Relaxed surfaces of Hf3O (R-3c)

Miller indices refer to the conventional cell with roughly a = 5.6 Å, c = 15.4 Å. A slab's termination, or an adsorbate's site, needn't be the most stable one. Unless it was free, the lattice is the bulk crystal's, which may come from another functional.

A (11-20) slab (48 Hf and 16 O atoms), relaxed in r2SCAN:
64
Lattice="8.2094 0 0 -1.2877 11.9876 0 0 0 26.1453" pbc="T T F"
O 8.103 0.196 7.677
O 2.924 11.791 7.677
Hf 6.157 0 8.372
Hf 0.433 1.951 8.534
Hf 2.952 4.041 8.504
Hf -0.135 7.947 8.504
Hf 2.384 10.037 8.534
Hf 5.513 5.994 8.591
Hf 3.392 1.035 9.22
Hf -0.575 10.952 9.22
Hf 5.816 3.001 9.447
Hf 0.137 5.021 9.409
Hf 2.68 6.967 9.409
Hf 5.211 8.987 9.447
O 3.754 3.017 10.282
O 7.858 2.998 10.296
O -0.937 8.97 10.282
O 3.169 8.989 10.296
Hf 7.425 1.005 11.245
Hf 1.713 3.011 11.197
Hf 1.104 8.977 11.197
Hf 3.601 10.982 11.245
Hf 4.229 4.973 11.263
Hf 6.798 7.015 11.263
Hf 2.052 0 12.088
Hf 4.534 1.983 12.114
Hf 7.097 4.028 12.148
Hf 3.93 7.96 12.148
Hf 6.492 10.004 12.114
Hf 1.409 5.994 12.16
O 4.096 0.008 13.052
O 3.469 5.986 13.093
O 7.557 6.002 13.093
O -1.279 11.98 13.052
Hf 6.157 0 13.985
Hf 0.469 1.966 13.997
Hf 3.031 4.01 14.031
Hf -0.214 7.977 14.031
Hf 2.348 10.022 13.997
Hf 5.513 5.994 14.057
Hf 3.337 1.021 14.882
Hf 5.852 2.983 14.948
Hf 0.14 4.989 14.901
Hf 2.677 6.999 14.901
Hf 5.174 9.005 14.948
Hf -0.52 10.967 14.882
O -0.292 2.996 15.849
O 3.109 8.992 15.849
O 3.811 2.977 15.864
O 7.215 9.011 15.864
Hf 7.429 0.973 16.737
Hf 1.75 2.993 16.698
Hf 1.067 8.995 16.698
Hf 3.598 11.015 16.737
Hf 4.173 4.959 16.926
Hf 6.853 7.029 16.926
Hf 2.052 0 17.555
Hf 4.613 1.953 17.642
Hf 7.132 4.043 17.612
Hf 3.894 7.945 17.612
Hf 6.413 10.034 17.642
Hf 1.409 5.994 17.774
O -0.537 5.798 18.468
O 3.354 6.19 18.468

A (20-25) slab (72 Hf and 24 O atoms), relaxed in r2SCAN:
96
Lattice="11.1453 0 0 -2.7863 12.9866 0 0 0 26.3669" pbc="T T F"
O 10.66 0.145 7.517
Hf 3.653 5.019 7.974
Hf 9.196 5.051 7.99
Hf 10.245 2.057 8.143
Hf 4.473 1.997 8.173
O 5.524 3.88 8.377
O -0.036 3.986 8.416
Hf 1.063 11.958 8.42
Hf 6.469 12.046 8.401
Hf 1.913 8.988 8.834
Hf 7.425 8.986 8.775
Hf 6.401 5.9 9.041
Hf 0.845 5.931 9.052
Hf 7.411 3.014 9.197
Hf -1.822 12.941 9.205
Hf 1.842 3.035 9.268
O 0.083 7.988 9.359
O 5.634 7.978 9.362
Hf 6.407 0.044 9.599
Hf -0.796 9.965 9.843
Hf 4.74 9.929 9.917
Hf 9.323 7.108 10.13
Hf 3.744 7.068 10.155
O 0.001 11.982 10.31
O 5.525 11.963 10.331
Hf 4.624 3.916 10.536
Hf 10.187 3.987 10.557
Hf 9.229 1 10.843
Hf 3.637 0.975 10.851
Hf 7.44 10.997 11.102
Hf 1.823 10.966 11.189
O 2.725 2.962 11.317
O 8.31 2.981 11.293
Hf 0.963 7.953 11.483
Hf 6.547 7.956 11.454
Hf 7.487 5.02 11.72
Hf 1.924 5.014 11.751
Hf 0.873 1.978 12.071
Hf 6.491 2.002 12.104
O 2.851 6.977 12.237
O 8.412 6.985 12.218
Hf -0.977 11.992 12.294
Hf 4.617 11.972 12.377
Hf -1.849 9.012 12.673
Hf 3.718 9.006 12.688
Hf -0.909 6 13.025
Hf 4.669 5.966 13.024
O 2.786 10.965 13.214
O 8.359 10.989 13.153
Hf 3.695 2.967 13.342
Hf 9.263 3.002 13.343
Hf 1.849 12.941 13.694
Hf 7.427 12.948 13.679
Hf 6.528 9.982 13.99
O -0.065 1.991 14.13
O 5.52 1.983 14.148
Hf 0.977 9.962 14.073
Hf 1.914 6.989 14.296
Hf 7.44 6.966 14.263
Hf 6.445 3.948 14.647
Hf 0.862 3.953 14.616
Hf 1.823 1.014 14.884
Hf 7.385 1.012 14.913
O 0.062 6.005 15.05
O 5.621 5.987 15.073
Hf -1.823 10.988 15.178
Hf 3.706 10.957 15.265
Hf -0.851 7.992 15.515
Hf 4.703 7.967 15.524
Hf 3.744 4.981 15.81
Hf 9.307 5.051 15.831
O 5.621 9.991 16.036
O -0.001 9.971 16.057
Hf 4.609 1.859 16.237
Hf 10.188 1.899 16.212
Hf 0.796 11.989 16.524
Hf 6.405 12.025 16.45
Hf 7.525 8.923 16.768
O 2.704 0.98 17.008
O 8.298 0.989 17.005
Hf 0.944 5.932 17.099
Hf 6.52 5.953 17.169
Hf 1.822 9.013 17.162
Hf 1.942 3.037 17.315
Hf 7.531 3.067 17.326
Hf -1.913 12.966 17.533
Hf 3.72 12.968 17.592
Hf -1.063 9.996 17.947
O 2.822 4.981 17.951
O 8.408 5.087 17.99
Hf 4.676 9.908 17.966
Hf 3.687 6.91 18.223
Hf 9.459 6.97 18.193
Hf 4.736 3.916 18.377
Hf 10.279 3.949 18.393
O 3.271 8.822 18.85
